Relaxed structures from a DFT study of CF3COOH adsorbed on bare Cu2O(111)

They can include metastable forms and reference structures, such as a clean host or a free molecule. Learned potentials proposed many of the starting structures, and made any amorphous part.

A slab (2 C, 64 Cu, 3 F, 1 H and 34 O atoms), relaxed in r2SCAN+rVV10 with the first 48 atoms held:
104
Lattice="11.9648 0 0 -5.9824 10.3618 0 0 0 30" pbc="T T F"
O 3.5 1.739 5
O 9.482 1.739 5
O 0.509 6.92 5
O 6.491 6.92 5
Cu -1.04 2.603 5.627
Cu 4.942 2.603 5.627
Cu -4.031 7.784 5.627
Cu 1.951 7.784 5.627
Cu 3.378 0.077 5.687
Cu 9.361 0.077 5.687
Cu 2.124 2.662 5.716
Cu 8.107 2.662 5.716
Cu 0.387 5.258 5.687
Cu 6.369 5.258 5.687
Cu -0.867 7.843 5.716
Cu 5.116 7.843 5.716
O 0.505 3.472 6.111
O 6.487 3.472 6.111
O -2.486 8.653 6.111
O 3.496 8.653 6.111
Cu -2.011 4.684 6.224
Cu 3.971 4.684 6.224
Cu -5.002 9.865 6.224
Cu 0.98 9.865 6.224
O -0.15 0.395 7.472
O 5.833 0.395 7.472
O -3.141 5.576 7.472
O 2.841 5.576 7.472
Cu 0.05 3.676 7.914
Cu 6.032 3.676 7.914
Cu -2.941 8.857 7.914
Cu 3.041 8.857 7.914
Cu 1.334 1.229 8.211
Cu 4.325 1.218 8.158
Cu 7.316 1.229 8.211
Cu 10.307 1.218 8.158
Cu -1.658 6.41 8.211
Cu 1.334 6.399 8.158
Cu 4.325 6.41 8.211
Cu 7.316 6.399 8.158
Cu 2.772 3.872 8.253
Cu 8.754 3.872 8.253
Cu -0.219 9.053 8.253
Cu 5.763 9.053 8.253
O 2.842 2.11 8.836
O 8.824 2.11 8.836
O -0.149 7.291 8.836
O 5.833 7.291 8.836
O 5.662 3.695 9.732
O -0.218 3.871 9.745
O -3.217 8.944 9.748
O 2.812 9.082 9.745
Cu -1.788 4.681 10.328
Cu 4.248 4.74 10.315
Cu -4.702 9.929 10.272
Cu 7.157 4.54 10.426
Cu 1.282 4.769 10.371
Cu -3.271 7.206 10.393
Cu 2.822 7.366 10.433
Cu 4.296 9.964 10.41
Cu 5.718 1.991 10.469
Cu -0.174 2.163 10.465
Cu -1.71 9.754 10.463
Cu 1.301 9.866 10.473
Cu 2.78 1.809 10.66
Cu 8.833 2.187 10.663
Cu 5.788 7.034 10.665
Cu -0.102 7.216 10.667
O 8.625 5.472 11.033
O 2.777 5.639 11.05
O -0.185 0.428 11.091
O 5.748 0.267 11.169
Cu 2.977 4.357 12.433
O 2.672 1.376 12.473
O 8.879 2.267 12.499
O 5.725 6.7 12.497
O 0.036 7.148 12.506
Cu 6.23 9.562 12.462
Cu 1.549 8.199 12.618
Cu 8.9 0.432 12.671
Cu -2.362 5.413 12.658
Cu 7.142 2.773 12.847
Cu 1.352 2.6 12.887
Cu -1.483 3.089 12.888
Cu 5.492 4.911 12.895
Cu 0.056 5.355 12.938
Cu 4.419 7.924 12.872
Cu 6.105 0.087 12.974
Cu 4.147 2.35 12.989
Cu 7.291 7.521 13.027
Cu -1.641 7.746 12.972
Cu -3.312 9.962 12.964
O 3.053 9.06 13.371
O 5.566 3.251 13.588
O 0.083 3.672 13.569
O -3.197 8.307 13.673
H 2.722 9.166 14.357
O 0.106 10.255 14.801
O 2.037 9.378 15.615
C 0.887 9.829 15.699
C 0.238 9.877 17.106
F -0.784 9.005 17.151
F 5.737 0.736 17.363
F 1.102 9.556 18.064

A slab (2 C, 64 Cu, 3 F, 1 H and 34 O atoms), relaxed in r2SCAN+rVV10 with the first 48 atoms held:
104
Lattice="11.9648 0 0 -5.9824 10.3618 0 0 0 30" pbc="T T F"
O 3.5 1.739 5
O 9.482 1.739 5
O 0.509 6.92 5
O 6.491 6.92 5
Cu -1.04 2.603 5.627
Cu 4.942 2.603 5.627
Cu -4.031 7.784 5.627
Cu 1.951 7.784 5.627
Cu 3.378 0.077 5.687
Cu 9.361 0.077 5.687
Cu 2.124 2.662 5.716
Cu 8.107 2.662 5.716
Cu 0.387 5.258 5.687
Cu 6.369 5.258 5.687
Cu -0.867 7.843 5.716
Cu 5.116 7.843 5.716
O 0.505 3.472 6.111
O 6.487 3.472 6.111
O -2.486 8.653 6.111
O 3.496 8.653 6.111
Cu -2.011 4.684 6.224
Cu 3.971 4.684 6.224
Cu -5.002 9.865 6.224
Cu 0.98 9.865 6.224
O -0.15 0.395 7.472
O 5.833 0.395 7.472
O -3.141 5.576 7.472
O 2.841 5.576 7.472
Cu 0.05 3.676 7.914
Cu 6.032 3.676 7.914
Cu -2.941 8.857 7.914
Cu 3.041 8.857 7.914
Cu 1.334 1.229 8.211
Cu 4.325 1.218 8.158
Cu 7.316 1.229 8.211
Cu 10.307 1.218 8.158
Cu -1.658 6.41 8.211
Cu 1.334 6.399 8.158
Cu 4.325 6.41 8.211
Cu 7.316 6.399 8.158
Cu 2.772 3.872 8.253
Cu 8.754 3.872 8.253
Cu -0.219 9.053 8.253
Cu 5.763 9.053 8.253
O 2.842 2.11 8.836
O 8.824 2.11 8.836
O -0.149 7.291 8.836
O 5.833 7.291 8.836
O 5.755 3.763 9.748
O -0.179 3.899 9.745
O -3.31 8.878 9.732
O 2.772 9.05 9.744
Cu 4.27 4.747 10.272
Cu -4.726 9.922 10.315
Cu 1.203 9.862 10.328
Cu 5.703 2.025 10.394
Cu -0.17 2.182 10.433
Cu 1.305 4.781 10.41
Cu -1.815 9.723 10.425
Cu 4.272 9.948 10.37
Cu 7.263 4.573 10.459
Cu -1.69 4.683 10.471
Cu -3.255 7.173 10.467
Cu 2.816 7.342 10.465
Cu 2.794 1.853 10.665
Cu 8.869 2.029 10.667
Cu 5.772 6.989 10.66
Cu -0.141 7.366 10.663
O 5.634 0.291 11.034
O -0.215 0.455 11.051
O 2.805 5.608 11.093
O 8.739 5.448 11.164
Cu 5.965 9.528 12.428
O 2.729 1.516 12.497
O 9.006 1.956 12.505
Cu 3.236 4.376 12.46
O 5.665 6.549 12.472
O -0.096 7.445 12.499
Cu -1.448 3.01 12.616
Cu 6.609 0.219 12.662
Cu -0.077 5.61 12.669
Cu -1.832 7.951 12.849
Cu 9.029 0.164 12.939
Cu 1.422 2.741 12.871
Cu 4.343 7.771 12.887
Cu 1.508 8.262 12.89
Cu -3.484 10.088 12.896
Cu 4.295 2.336 13.027
Cu 7.33 2.555 12.973
Cu 5.66 4.774 12.964
Cu -2.882 5.257 12.969
Cu 7.139 7.525 12.989
O 0.054 3.876 13.368
O -3.408 8.429 13.589
O 3.075 8.842 13.571
O 5.774 3.119 13.673
H -0.279 3.986 14.353
O -2.911 5.047 14.795
O -0.967 4.2 15.607
C -2.128 4.622 15.691
C 9.184 4.579 17.095
F 8.508 3.419 17.211
F 8.32 5.58 17.274
F -1.871 4.629 18.064

The free adsorbate (2 C, 3 F, 1 H and 2 O atoms), relaxed in r2SCAN+rVV10:
8
pbc="F F F"
O -1.032 -1.168 -0.63
C -0.704 0.118 -0.483
O -1.319 1.024 -0.949
C 0.569 0.384 0.363
F 0.266 1.102 1.441
F 1.137 -0.775 0.783
F 1.474 1.044 -0.353
H -0.391 -1.73 -0.172

A slab (64 Cu and 32 O atoms), relaxed in r2SCAN+rVV10 with the first 48 atoms held:
96
Lattice="11.9648 0 0 -5.9824 10.3618 0 0 0 26" pbc="T T F"
O 3.5 1.739 5
O 9.482 1.739 5
O 0.509 6.92 5
O 6.491 6.92 5
Cu -1.04 2.603 5.627
Cu 4.942 2.603 5.627
Cu -4.031 7.784 5.627
Cu 1.951 7.784 5.627
Cu 3.378 0.077 5.687
Cu 9.361 0.077 5.687
Cu 2.124 2.662 5.716
Cu 8.107 2.662 5.716
Cu 0.387 5.258 5.687
Cu 6.369 5.258 5.687
Cu -0.867 7.843 5.716
Cu 5.116 7.843 5.716
O 0.505 3.472 6.111
O 6.487 3.472 6.111
O -2.486 8.653 6.111
O 3.496 8.653 6.111
Cu -2.011 4.684 6.224
Cu 3.971 4.684 6.224
Cu -5.002 9.865 6.224
Cu 0.98 9.865 6.224
O -0.15 0.395 7.472
O 5.833 0.395 7.472
O -3.141 5.576 7.472
O 2.841 5.576 7.472
Cu 0.05 3.676 7.914
Cu 6.032 3.676 7.914
Cu -2.941 8.857 7.914
Cu 3.041 8.857 7.914
Cu 1.334 1.229 8.211
Cu 4.325 1.218 8.158
Cu 7.316 1.229 8.211
Cu 10.307 1.218 8.158
Cu -1.658 6.41 8.211
Cu 1.334 6.399 8.158
Cu 4.325 6.41 8.211
Cu 7.316 6.399 8.158
Cu 2.772 3.872 8.253
Cu 8.754 3.872 8.253
Cu -0.219 9.053 8.253
Cu 5.763 9.053 8.253
O 2.842 2.11 8.836
O 8.824 2.11 8.836
O -0.149 7.291 8.836
O 5.833 7.291 8.836
O 5.637 3.939 9.715
O 2.649 9.117 9.716
O -0.203 3.726 9.75
O -3.194 8.908 9.751
Cu 7.254 4.668 10.278
Cu 1.248 4.756 10.293
Cu 4.264 9.849 10.281
Cu -1.741 9.936 10.295
Cu -0.157 1.988 10.393
Cu 5.631 2.242 10.449
Cu 4.17 4.845 10.395
Cu -3.146 7.171 10.392
Cu 2.639 7.42 10.449
Cu 1.182 10.026 10.396
Cu -1.692 4.559 10.452
Cu -4.684 9.74 10.453
Cu 2.746 1.874 10.664
Cu 8.549 2.197 10.662
Cu -0.247 7.055 10.664
Cu 5.557 7.375 10.662
O 11.772 0.262 11.059
O 5.669 0.517 11.079
O 8.781 5.443 11.056
O 2.674 5.696 11.083
Cu 10.589 0.512 12.514
O 2.71 1.599 12.505
O 8.252 2.368 12.495
Cu 2.265 4.568 12.548
Cu 7.591 5.699 12.504
O -0.286 6.778 12.506
O 5.246 7.552 12.494
Cu -0.723 9.756 12.548
Cu 8.226 0.571 12.937
Cu 1.142 2.479 12.937
Cu 9.997 2.833 12.883
Cu 3.984 2.882 12.88
Cu 6.724 3.343 12.853
Cu -0.209 4.97 12.875
Cu 5.232 5.753 12.925
Cu -1.853 7.667 12.926
Cu 6.993 8.017 12.877
Cu 0.985 8.062 12.887
Cu 3.721 8.526 12.869
Cu -3.198 10.152 12.874
O -0.351 3.291 13.528
O 5.196 4.054 13.513
O -3.352 8.47 13.518
O 2.192 9.235 13.529
